Relaxed structures from a DFT study of these cases:
- the reaction Zr(CF3COO)2* + CF3COOH(g) → Zr(CF3COO)3* + H* (on O) at a top Zr atom (originally bonded to 6 O) on bare monoclinic ZrO2(-111)
- a top Zr atom (originally bonded to 6 O) carrying 2 CF3COO (the surface has 2 H on its O atoms) on bare monoclinic ZrO2(-111)
- a top Zr atom (originally bonded to 6 O) carrying 3 CF3COO (the surface has 3 H on its O atoms) on bare monoclinic ZrO2(-111)

They can include metastable forms and reference structures, such as a clean host or a free molecule. Learned potentials proposed many of the starting structures, and made any amorphous part.

A slab (C6F9H3O78Zr36), relaxed in r2SCAN+rVV10 with the first 36 atoms held:
132
Lattice="11.9703 0 0 -4.9808 11.1149 0 0 0 27.5" pbc="T T F"
O 8.003 3.232 6
O 2.352 6.937 6
O -3.298 10.642 6
O 10.682 0.442 6.446
O 5.031 4.147 6.446
O -0.619 7.852 6.446
O 4.436 0.532 6.537
O -1.214 4.237 6.537
O 5.106 7.942 6.537
O 8.232 0.659 6.926
Zr 9.528 2.347 6.899
O 2.582 4.364 6.926
Zr 3.877 6.052 6.899
O -3.069 8.069 6.926
Zr -1.773 9.757 6.899
O 1.8 2.027 7.142
O 8.12 5.732 7.142
O 2.47 9.437 7.142
Zr 3.832 2.599 7.155
Zr -1.819 6.304 7.155
Zr 4.501 10.009 7.155
Zr 6.307 0.128 7.431
Zr 0.589 0.353 7.428
Zr 0.657 3.833 7.431
Zr 6.909 4.058 7.428
Zr 6.976 7.538 7.431
Zr 1.258 7.763 7.428
O 5.876 2.143 7.948
O 0.226 5.848 7.948
O 6.546 9.553 7.948
O -0.562 2.257 8.149
O 5.758 5.962 8.149
O 0.108 9.667 8.149
O 8.593 3.098 8.498
O 2.943 6.803 8.498
O -2.708 10.508 8.498
O 3.775 2.952 9.135
O -1.895 6.626 9.131
O 4.433 10.356 9.148
O 6.708 0.212 9.526
O 1.036 3.905 9.513
O 7.349 7.613 9.508
O 6.567 4.003 9.723
O 0.914 7.711 9.727
O 0.249 0.308 9.753
Zr 5.557 2.067 10.056
Zr -0.099 5.767 10.057
Zr 6.187 9.489 10.073
O 4.264 0.476 10.215
Zr -0.274 2.296 10.347
O -1.385 4.172 10.281
Zr 6.031 5.991 10.264
O 4.921 7.869 10.266
Zr 0.41 9.701 10.282
Zr 8.628 3.566 10.498
Zr 2.944 7.285 10.52
O -1.569 9.137 10.538
Zr -2.675 10.995 10.487
O 9.741 1.729 10.586
O 4.085 5.426 10.56
Zr 2.797 3.853 10.75
Zr -2.848 7.556 10.725
Zr 8.469 0.116 10.817
O 1.815 1.881 11.067
O 8.086 5.567 11.064
O 2.462 9.276 11.089
O 7.331 2.01 11.317
O 1.642 5.67 11.286
O -3.992 9.371 11.293
O 4.569 2.989 11.639
O -1.083 6.748 11.607
O 5.233 10.364 11.675
O 6.056 6.39 12.332
O 0.394 10.14 12.292
O -0.213 2.687 12.396
O -2.392 11.037 12.623
O 3.216 7.255 12.674
O 8.938 3.764 12.759
O -3.206 7.386 12.839
O 8.067 0.012 12.916
O 2.457 3.727 12.872
Zr 1.515 1.713 13.243
Zr 7.744 5.482 13.215
Zr 2.084 9.235 13.375
Zr -3.638 9.424 13.387
Zr 7.716 2.054 13.472
O -0.072 5.172 13.549
Zr 1.996 5.688 13.492
Zr 4.515 3.27 13.62
Zr -1.096 7.076 13.581
O 0.874 7.537 13.642
O 0.282 0.083 13.663
O 5.729 1.507 13.689
O 6.551 3.889 13.712
O 6.407 8.792 13.736
Zr 5 7.256 13.831
Zr 5.187 10.673 13.759
O 9.742 1.599 13.894
Zr -0.508 10.961 13.88
Zr -1.197 3.51 14.062
O -1.696 9.045 14.127
O 4.039 5.321 14.204
O 3.312 1.713 14.34
O 3.943 9.048 14.321
O -2.445 5.603 14.572
O 0.991 10.066 14.792
O 0.458 2.542 14.881
O 6.647 6.342 14.925
H -2.483 5.567 15.537
H 6.37 5.616 15.496
O 1.67 5.501 15.611
H 0.407 2.023 15.725
O 7.69 1.966 15.684
O 9.497 3.261 15.909
F -3.755 9.179 15.918
O 5.604 10.861 15.89
O -0.399 4.812 16.201
C 0.562 5.574 16.224
F -0.647 7.555 16.215
C 8.638 2.458 16.332
C 6.702 10.905 16.52
O 0.411 0.75 16.817
F 6.375 8.54 16.919
C 7.274 9.514 16.905
C 0.312 6.901 16.979
F 1.361 7.698 17.058
C 8.711 2.102 17.834
F -4.034 9.509 18.046
F 8.171 0.913 18.084
F -0.209 6.732 18.184
F 9.965 2.108 18.275
F 8.017 3.035 18.519

A slab (C6F9H3O78Zr36), relaxed in r2SCAN+rVV10 with the first 36 atoms held:
132
Lattice="11.9703 0 0 -4.9808 11.1149 0 0 0 27.5" pbc="T T F"
O 8.003 3.232 6
O 2.352 6.937 6
O -3.298 10.642 6
O 10.682 0.442 6.446
O 5.031 4.147 6.446
O -0.619 7.852 6.446
O 4.436 0.532 6.537
O -1.214 4.237 6.537
O 5.106 7.942 6.537
O 8.232 0.659 6.926
Zr 9.528 2.347 6.899
O 2.582 4.364 6.926
Zr 3.877 6.052 6.899
O -3.069 8.069 6.926
Zr -1.773 9.757 6.899
O 1.8 2.027 7.142
O 8.12 5.732 7.142
O 2.47 9.437 7.142
Zr 3.832 2.599 7.155
Zr -1.819 6.304 7.155
Zr 4.501 10.009 7.155
Zr 6.307 0.128 7.431
Zr 0.589 0.353 7.428
Zr 0.657 3.833 7.431
Zr 6.909 4.058 7.428
Zr 6.976 7.538 7.431
Zr 1.258 7.763 7.428
O 5.876 2.143 7.948
O 0.226 5.848 7.948
O 6.546 9.553 7.948
O -0.562 2.257 8.149
O 5.758 5.962 8.149
O 0.108 9.667 8.149
O 8.593 3.098 8.498
O 2.943 6.803 8.498
O -2.708 10.508 8.498
O 3.778 2.949 9.132
O -1.902 6.603 9.127
O 4.429 10.355 9.151
O 6.713 0.211 9.532
O 1.033 3.906 9.513
O 7.338 7.612 9.506
O 0.243 0.315 9.743
O 6.565 4.004 9.727
O 0.919 7.711 9.725
Zr 5.565 2.069 10.056
Zr -0.105 5.767 10.059
Zr 6.179 9.492 10.064
O 4.276 0.475 10.223
O -1.379 4.163 10.298
Zr 6.036 5.992 10.275
O 4.917 7.868 10.284
Zr 0.411 9.697 10.281
Zr -0.283 2.296 10.355
Zr 8.627 3.579 10.519
Zr 2.941 7.281 10.528
O -1.573 9.141 10.508
Zr -2.671 10.998 10.464
O 9.74 1.727 10.595
O 4.082 5.431 10.566
Zr 2.799 3.86 10.738
Zr -2.849 7.559 10.704
Zr 8.468 0.117 10.832
O 1.814 1.884 11.044
O 8.074 5.572 11.074
O 2.464 9.272 11.1
O 7.337 2.013 11.33
O 1.623 5.663 11.302
O -3.997 9.394 11.265
O 4.565 2.989 11.628
O -1.076 6.771 11.59
O 5.241 10.362 11.68
O 0.367 10.071 12.306
O 6.055 6.394 12.356
O -0.22 2.621 12.451
O -2.373 11.031 12.591
O 3.175 7.231 12.69
O 2.458 3.716 12.843
O 8.947 3.786 12.761
O -3.215 7.419 12.772
O 8.062 0.004 12.925
Zr 1.563 1.686 13.191
Zr 7.759 5.49 13.266
Zr -3.65 9.429 13.345
Zr 2.079 9.212 13.375
Zr 7.713 2.073 13.479
Zr 1.921 5.655 13.507
O 5.724 1.494 13.646
Zr 4.51 3.266 13.607
O -0.187 5.152 13.569
Zr -1.124 7.085 13.575
O 0.298 0.099 13.705
O 6.527 3.885 13.687
O 0.861 7.51 13.699
Zr 4.971 7.217 13.841
O 6.422 8.795 13.798
Zr 5.196 10.639 13.764
O 9.722 1.578 13.901
Zr -0.506 10.946 13.886
Zr -1.17 3.356 14.175
O 3.962 5.311 14.232
O -1.774 9.078 14.196
O 3.33 1.694 14.341
O 3.948 9.029 14.314
O -2.575 5.97 14.639
O 0.716 2.681 14.828
O 0.993 10.059 14.796
O 6.566 6.318 14.955
O 8.827 3.665 15.478
H 9.469 5.552 15.506
H 6.359 5.633 15.601
O 7.517 1.894 15.747
O 1.494 5.406 15.653
H 0.811 2.504 15.767
O 5.466 10.915 15.915
O -0.588 4.641 16.116
C 8.104 2.903 16.173
C 0.38 5.408 16.239
F -0.641 7.485 16.322
O 10.728 2.003 16.371
C 10.631 0.801 16.656
C 0.102 6.645 17.125
F 6.75 4.25 17.496
F 1.189 7.3 17.491
C 7.795 3.378 17.606
F 8.811 4.033 18.149
C 10.82 0.476 18.162
F -0.633 6.372 18.193
F 7.421 2.391 18.403
F 0.161 0.6 18.463
F 5.461 10.355 18.478
F 10.141 1.335 18.929

A slab (C6F9H3O78Zr36), relaxed in r2SCAN+rVV10 with the first 36 atoms held:
132
Lattice="11.9703 0 0 -4.9808 11.1149 0 0 0 27.5" pbc="T T F"
O 8.003 3.232 6
O 2.352 6.937 6
O -3.298 10.642 6
O 10.682 0.442 6.446
O 5.031 4.147 6.446
O -0.619 7.852 6.446
O 4.436 0.532 6.537
O -1.214 4.237 6.537
O 5.106 7.942 6.537
O 8.232 0.659 6.926
Zr 9.528 2.347 6.899
O 2.582 4.364 6.926
Zr 3.877 6.052 6.899
O -3.069 8.069 6.926
Zr -1.773 9.757 6.899
O 1.8 2.027 7.142
O 8.12 5.732 7.142
O 2.47 9.437 7.142
Zr 3.832 2.599 7.155
Zr -1.819 6.304 7.155
Zr 4.501 10.009 7.155
Zr 6.307 0.128 7.431
Zr 0.589 0.353 7.428
Zr 0.657 3.833 7.431
Zr 6.909 4.058 7.428
Zr 6.976 7.538 7.431
Zr 1.258 7.763 7.428
O 5.876 2.143 7.948
O 0.226 5.848 7.948
O 6.546 9.553 7.948
O -0.562 2.257 8.149
O 5.758 5.962 8.149
O 0.108 9.667 8.149
O 8.593 3.098 8.498
O 2.943 6.803 8.498
O -2.708 10.508 8.498
O 3.769 2.985 9.131
O -1.873 6.678 9.135
O 4.446 10.36 9.14
O 6.694 0.214 9.507
O 1.04 3.915 9.506
O 7.375 7.615 9.518
O 0.258 0.309 9.729
O 6.569 4.015 9.749
O 0.911 7.729 9.73
Zr 6.215 9.467 10.037
O 4.232 0.488 10.142
Zr 5.547 2.071 10.053
Zr -0.116 5.777 10.072
O -1.394 4.159 10.223
O 4.93 7.872 10.197
Zr -0.275 2.29 10.261
Zr 6.048 5.995 10.305
Zr 0.395 9.712 10.287
Zr 8.617 3.561 10.53
Zr 2.958 7.321 10.502
Zr -2.682 11.057 10.516
O 9.741 1.706 10.58
O 4.113 5.432 10.633
O -1.554 9.162 10.654
Zr 8.437 0.14 10.772
Zr 2.784 3.85 10.754
Zr -2.822 7.549 10.758
O 1.727 1.94 11.125
O 8.149 5.574 11.094
O 2.456 9.311 11.076
O 7.285 1.968 11.301
O 1.666 5.704 11.27
O -3.998 9.404 11.303
O 4.496 2.902 11.642
O -1.118 6.627 11.651
O 5.255 10.327 11.658
O -0.316 2.679 12.331
O 6.174 6.56 12.331
O 0.454 10.383 12.262
O 2.558 0.019 12.637
O 3.358 7.347 12.632
H -1.159 3.016 12.686
O 8.922 3.58 12.684
O 8.154 0.093 12.871
O 2.443 3.823 12.896
O -3.149 7.471 12.89
Zr 7.967 5.434 13.257
O 0.878 7.695 13.264
Zr 1.389 1.903 13.443
O 6.525 3.966 13.382
Zr 2.131 5.85 13.399
Zr 2.098 9.323 13.354
Zr -3.584 9.517 13.358
Zr 7.698 2.11 13.488
Zr 4.534 3.342 13.597
Zr 5.245 10.578 13.637
Zr -1.095 7.167 13.664
O 0.259 0.175 13.799
Zr 5.129 7.236 13.85
O 5.759 1.617 13.877
O 0.211 5.407 13.934
Zr -0.522 11.051 13.864
O 6.503 8.876 13.957
O 4.109 5.359 14.156
O -1.717 9.193 14.18
O 4.015 9.089 14.308
O 3.279 1.796 14.354
O -2.262 5.528 14.444
O 9.559 1.284 14.454
O 0.988 10.109 14.766
O 0.33 2.833 14.939
O 6.777 6.266 14.902
H 10.125 1.825 15.022
Zr -0.608 4.464 15.451
O 2.261 6.653 15.505
O 7.689 2.955 15.582
H 7.26 6.698 15.614
O -0.7 7.22 15.887
O 9.779 3.233 16.326
C 8.53 3.228 16.453
C 1.827 6.132 16.545
O 1.084 5.122 16.646
F -3.404 8.091 16.716
C -1.424 6.849 16.849
O -1.549 5.68 17.238
C -2.293 7.939 17.508
F -1.68 9.114 17.559
F 3.167 7.716 17.719
C 7.952 3.635 17.833
F 7.527 4.91 17.756
C 2.225 6.791 17.885
F 6.905 2.87 18.149
F 1.143 7.378 18.423
F 2.674 5.874 18.745
F -2.709 7.606 18.719
F 8.856 3.544 18.799

A slab (C6F9H3O78Zr36), relaxed in r2SCAN+rVV10 with the first 36 atoms held:
132
Lattice="11.9703 0 0 -4.9808 11.1149 0 0 0 27.5" pbc="T T F"
O 8.003 3.232 6
O 2.352 6.937 6
O -3.298 10.642 6
O 10.682 0.442 6.446
O 5.031 4.147 6.446
O -0.619 7.852 6.446
O 4.436 0.532 6.537
O -1.214 4.237 6.537
O 5.106 7.942 6.537
O 8.232 0.659 6.926
Zr 9.528 2.347 6.899
O 2.582 4.364 6.926
Zr 3.877 6.052 6.899
O -3.069 8.069 6.926
Zr -1.773 9.757 6.899
O 1.8 2.027 7.142
O 8.12 5.732 7.142
O 2.47 9.437 7.142
Zr 3.832 2.599 7.155
Zr -1.819 6.304 7.155
Zr 4.501 10.009 7.155
Zr 6.307 0.128 7.431
Zr 0.589 0.353 7.428
Zr 0.657 3.833 7.431
Zr 6.909 4.058 7.428
Zr 6.976 7.538 7.431
Zr 1.258 7.763 7.428
O 5.876 2.143 7.948
O 0.226 5.848 7.948
O 6.546 9.553 7.948
O -0.562 2.257 8.149
O 5.758 5.962 8.149
O 0.108 9.667 8.149
O 8.593 3.098 8.498
O 2.943 6.803 8.498
O -2.708 10.508 8.498
O 3.754 2.957 9.122
O -1.891 6.609 9.145
O 4.437 10.356 9.142
O 6.696 0.201 9.508
O 1.021 3.908 9.527
O 7.373 7.606 9.519
O 0.246 0.31 9.73
O 6.569 4.017 9.74
O 0.923 7.727 9.737
Zr 5.543 2.074 10.04
Zr 6.213 9.466 10.032
Zr -0.098 5.781 10.093
O 4.262 0.465 10.219
O 4.93 7.884 10.224
Zr -0.289 2.296 10.328
Zr 6.039 6.011 10.324
Zr 0.402 9.701 10.285
O -1.381 4.158 10.35
O 9.735 1.706 10.543
Zr 8.602 3.541 10.518
Zr 2.953 7.3 10.52
O -1.574 9.137 10.541
Zr -2.676 10.991 10.463
O 4.097 5.441 10.559
Zr 8.437 0.146 10.773
Zr 2.786 3.895 10.752
Zr -2.822 7.536 10.763
O 1.778 1.877 11.064
O 8.113 5.539 11.13
O 2.467 9.325 11.107
O 7.288 1.973 11.286
O 1.672 5.701 11.306
O -4.001 9.399 11.289
O 4.51 2.963 11.582
O -1.069 6.727 11.645
O 5.275 10.377 11.646
O 0.382 10.093 12.321
O 6.087 6.503 12.361
O -0.303 2.553 12.463
O 3.289 7.346 12.622
O -2.396 11.037 12.604
O 8.934 3.489 12.715
O 8.214 0.146 12.903
O 2.408 3.695 12.855
O -3.204 7.476 12.85
Zr 1.537 1.702 13.177
Zr 7.736 5.457 13.251
Zr 2.102 9.22 13.348
Zr -3.616 9.437 13.371
Zr 4.476 3.238 13.546
O 6.5 3.84 13.519
O 5.682 1.46 13.582
Zr 7.617 2.045 13.553
O 0.089 5.156 13.61
Zr 2.105 5.764 13.613
O 0.914 7.552 13.615
Zr 5.283 10.633 13.602
Zr -1.116 7.068 13.699
O 0.306 0.133 13.81
Zr -1.245 3.735 13.923
O 4.165 5.213 13.912
O 6.423 8.87 13.857
Zr -0.514 10.915 13.916
Zr 4.926 7.26 13.953
O -2.366 5.487 14.075
O -1.754 9.101 14.261
O 4.005 9.224 14.305
O 3.273 1.682 14.363
O 9.795 1.573 14.517
O 1.043 10.083 14.793
O 6.664 6.348 14.923
O 0.632 2.713 14.977
O 3.138 6.909 15.232
H 9.747 1.55 15.482
O 8.294 3.718 15.545
O 1.976 4.425 15.556
C 1.473 3.32 15.733
H 6.56 5.752 15.673
H 2.716 7.622 15.723
O 7.215 1.795 15.782
O -0.784 6.606 15.874
O -1.05 4.366 16.078
C 7.567 2.933 16.185
C -0.927 5.537 16.507
F 1.618 1.262 16.942
C 1.875 2.57 17.028
F 5.876 4.238 17.107
F 3.173 2.733 17.287
C 6.934 3.463 17.487
C -0.908 5.7 18.047
F 1.172 3.069 18.053
F 7.773 4.235 18.171
F 6.477 2.504 18.275
F 0.328 6.043 18.442
F -1.75 6.669 18.424
F -1.252 4.579 18.678

A slab (C6F9H3O78Zr36), relaxed in r2SCAN+rVV10 with the first 36 atoms held:
132
Lattice="11.9703 0 0 -4.9808 11.1149 0 0 0 27.5" pbc="T T F"
O 8.003 3.232 6
O 2.352 6.937 6
O -3.298 10.642 6
O 10.682 0.442 6.446
O 5.031 4.147 6.446
O -0.619 7.852 6.446
O 4.436 0.532 6.537
O -1.214 4.237 6.537
O 5.106 7.942 6.537
O 8.232 0.659 6.926
Zr 9.528 2.347 6.899
O 2.582 4.364 6.926
Zr 3.877 6.052 6.899
O -3.069 8.069 6.926
Zr -1.773 9.757 6.899
O 1.8 2.027 7.142
O 8.12 5.732 7.142
O 2.47 9.437 7.142
Zr 3.832 2.599 7.155
Zr -1.819 6.304 7.155
Zr 4.501 10.009 7.155
Zr 6.307 0.128 7.431
Zr 0.589 0.353 7.428
Zr 0.657 3.833 7.431
Zr 6.909 4.058 7.428
Zr 6.976 7.538 7.431
Zr 1.258 7.763 7.428
O 5.876 2.143 7.948
O 0.226 5.848 7.948
O 6.546 9.553 7.948
O -0.562 2.257 8.149
O 5.758 5.962 8.149
O 0.108 9.667 8.149
O 8.593 3.098 8.498
O 2.943 6.803 8.498
O -2.708 10.508 8.498
O 3.755 2.951 9.127
O -1.892 6.615 9.143
O 4.439 10.356 9.139
O 6.692 0.195 9.508
O 1.029 3.913 9.524
O 7.37 7.61 9.521
O 0.25 0.315 9.738
O 6.568 4.019 9.738
O 0.916 7.714 9.728
Zr 5.547 2.07 10.041
Zr 6.206 9.474 10.043
Zr -0.097 5.792 10.064
O 4.264 0.463 10.235
O 4.925 7.882 10.229
Zr -0.293 2.305 10.343
O -1.378 4.164 10.327
Zr 6.042 6.016 10.326
Zr 0.399 9.693 10.285
Zr 8.605 3.55 10.508
Zr 2.952 7.288 10.523
O -1.581 9.13 10.534
Zr -2.678 10.99 10.471
O 9.739 1.71 10.567
O 4.094 5.441 10.565
Zr 8.436 0.132 10.766
Zr 2.795 3.889 10.761
Zr -2.827 7.533 10.766
O 1.776 1.885 11.08
O 8.114 5.547 11.115
O 2.459 9.294 11.084
O 7.301 1.974 11.274
O 1.653 5.681 11.325
O -4.004 9.397 11.294
O 4.533 2.973 11.588
O -1.061 6.71 11.654
O 5.264 10.384 11.654
O 0.364 10.036 12.321
O 6.105 6.508 12.366
O -0.283 2.659 12.477
H 0.198 4.714 12.645
O 3.314 7.33 12.637
O -2.39 11.039 12.61
O 8.907 3.54 12.692
O 8.118 0.062 12.858
O 2.444 3.717 12.876
O -3.206 7.469 12.852
Zr 1.544 1.716 13.191
Zr 7.764 5.45 13.253
Zr 2.1 9.198 13.35
Zr -3.639 9.446 13.374
Zr 7.671 1.999 13.519
O 5.695 1.429 13.567
Zr 4.526 3.221 13.557
O 6.544 3.822 13.598
O 0.102 5.038 13.553
O 0.93 7.483 13.636
Zr 5.229 10.711 13.625
Zr 2.217 5.772 13.666
Zr -1.135 7.086 13.699
O 0.293 0.163 13.753
O 4.22 5.215 13.934
O 6.436 8.895 13.91
Zr -0.507 10.912 13.908
Zr 4.985 7.301 13.963
Zr -1.437 3.508 14.072
O -2.328 5.463 14.086
O 9.737 1.565 14.251
O -1.769 9.081 14.259
O 3.999 9.229 14.3
O 3.29 1.685 14.359
O 1.029 10.048 14.791
O 6.705 6.349 14.932
O 0.657 2.67 15.02
O 3.214 6.912 15.268
O 8.555 3.626 15.515
O 1.954 4.435 15.562
O 7.255 1.837 15.735
C 1.496 3.308 15.747
H 6.577 5.753 15.679
H 2.789 7.634 15.744
O -0.645 6.598 15.801
O -0.945 4.38 16.097
C 7.782 2.883 16.165
C -0.776 5.555 16.482
F 1.749 1.265 16.969
C 1.981 2.577 17.026
F 3.29 2.772 17.211
F 6.335 4.316 17.296
C 7.326 3.409 17.539
C -0.665 5.784 18.01
F 1.328 3.075 18.083
F 8.301 4.039 18.184
F 6.826 2.46 18.314
F 0.581 6.181 18.308
F -1.514 6.746 18.392
F -0.935 4.685 18.708

A slab (C6F9H3O78Zr36), relaxed in r2SCAN+rVV10 with the first 36 atoms held:
132
Lattice="11.9703 0 0 -4.9808 11.1149 0 0 0 27.5" pbc="T T F"
O 8.003 3.232 6
O 2.352 6.937 6
O -3.298 10.642 6
O 10.682 0.442 6.446
O 5.031 4.147 6.446
O -0.619 7.852 6.446
O 4.436 0.532 6.537
O -1.214 4.237 6.537
O 5.106 7.942 6.537
O 8.232 0.659 6.926
Zr 9.528 2.347 6.899
O 2.582 4.364 6.926
Zr 3.877 6.052 6.899
O -3.069 8.069 6.926
Zr -1.773 9.757 6.899
O 1.8 2.027 7.142
O 8.12 5.732 7.142
O 2.47 9.437 7.142
Zr 3.832 2.599 7.155
Zr -1.819 6.304 7.155
Zr 4.501 10.009 7.155
Zr 6.307 0.128 7.431
Zr 0.589 0.353 7.428
Zr 0.657 3.833 7.431
Zr 6.909 4.058 7.428
Zr 6.976 7.538 7.431
Zr 1.258 7.763 7.428
O 5.876 2.143 7.948
O 0.226 5.848 7.948
O 6.546 9.553 7.948
O -0.562 2.257 8.149
O 5.758 5.962 8.149
O 0.108 9.667 8.149
O 8.593 3.098 8.498
O 2.943 6.803 8.498
O -2.708 10.508 8.498
O 3.761 2.946 9.135
O -1.892 6.64 9.124
O 4.441 10.377 9.144
O 6.702 0.216 9.523
O 1.035 3.898 9.511
O 7.357 7.622 9.511
O 0.251 0.32 9.707
O 6.563 4.007 9.739
O 0.904 7.719 9.743
Zr 6.195 9.476 10.036
Zr 5.557 2.076 10.053
Zr -0.113 5.783 10.088
O 4.264 0.472 10.208
Zr -0.291 2.29 10.244
O 4.918 7.886 10.214
O -1.384 4.145 10.262
Zr 6.027 6.017 10.301
Zr 0.418 9.703 10.315
Zr 8.611 3.567 10.522
Zr 2.936 7.304 10.525
Zr -2.664 11.007 10.469
O 9.752 1.719 10.61
O 4.095 5.428 10.566
O -1.555 9.146 10.591
Zr -2.834 7.552 10.734
Zr 8.424 0.121 10.815
Zr 2.797 3.882 10.758
O 1.74 1.893 11.089
O 8.074 5.573 11.081
O 2.476 9.299 11.085
O 7.316 1.991 11.33
O 1.654 5.673 11.289
O -3.998 9.43 11.272
O 4.535 2.948 11.631
O -1.171 6.631 11.616
O 5.272 10.389 11.655
O 0.451 10.203 12.328
O 6.062 6.524 12.353
O -0.337 2.603 12.478
O 3.298 7.293 12.611
O -2.351 11.081 12.607
O 8.938 3.677 12.706
H 10.909 1.983 12.777
O -3.217 7.486 12.822
O 8.118 0.054 12.914
O 2.414 3.722 12.862
Zr 1.605 1.716 13.218
Zr 7.75 5.506 13.224
O 0.787 7.556 13.266
Zr -3.63 9.465 13.356
Zr 7.732 2.05 13.537
Zr 2.001 5.763 13.546
Zr 2.105 9.145 13.473
Zr 4.54 3.285 13.599
O 6.559 3.873 13.619
O -0.011 5.15 13.645
Zr 5.246 10.682 13.626
O 0.323 0.186 13.747
Zr -1.166 7.103 13.668
O 5.753 1.51 13.8
Zr 4.934 7.26 13.916
O 6.464 8.882 13.875
Zr -0.468 10.942 13.917
O 9.884 1.617 14.011
O 4.137 5.248 14.061
Zr -1.394 3.809 14.176
O -1.772 9.116 14.229
O -2.464 5.571 14.284
O 4.054 9.201 14.3
O 3.295 1.733 14.381
O 6.641 6.358 14.932
O 0.968 9.971 14.85
O 0.614 2.772 15.012
O 2.694 7.215 15.001
O 8.668 3.338 15.505
O 1.93 4.52 15.551
H 6.512 5.678 15.6
C 1.456 3.403 15.747
O 7.727 1.362 15.754
O -0.603 6.805 15.808
H 2.424 7.21 15.925
C 8.363 2.325 16.206
O -0.933 4.606 16.234
C -0.676 5.793 16.539
F 1.692 1.355 16.958
C 1.914 2.667 17.033
F 3.219 2.867 17.25
F 10.178 1.961 17.634
C 8.873 2.294 17.659
C -0.335 6.068 18.024
F 1.235 3.152 18.078
F 1.004 6.215 18.13
F 8.754 3.49 18.235
F 8.222 1.397 18.39
F -0.906 7.198 18.444
F -0.711 5.078 18.826
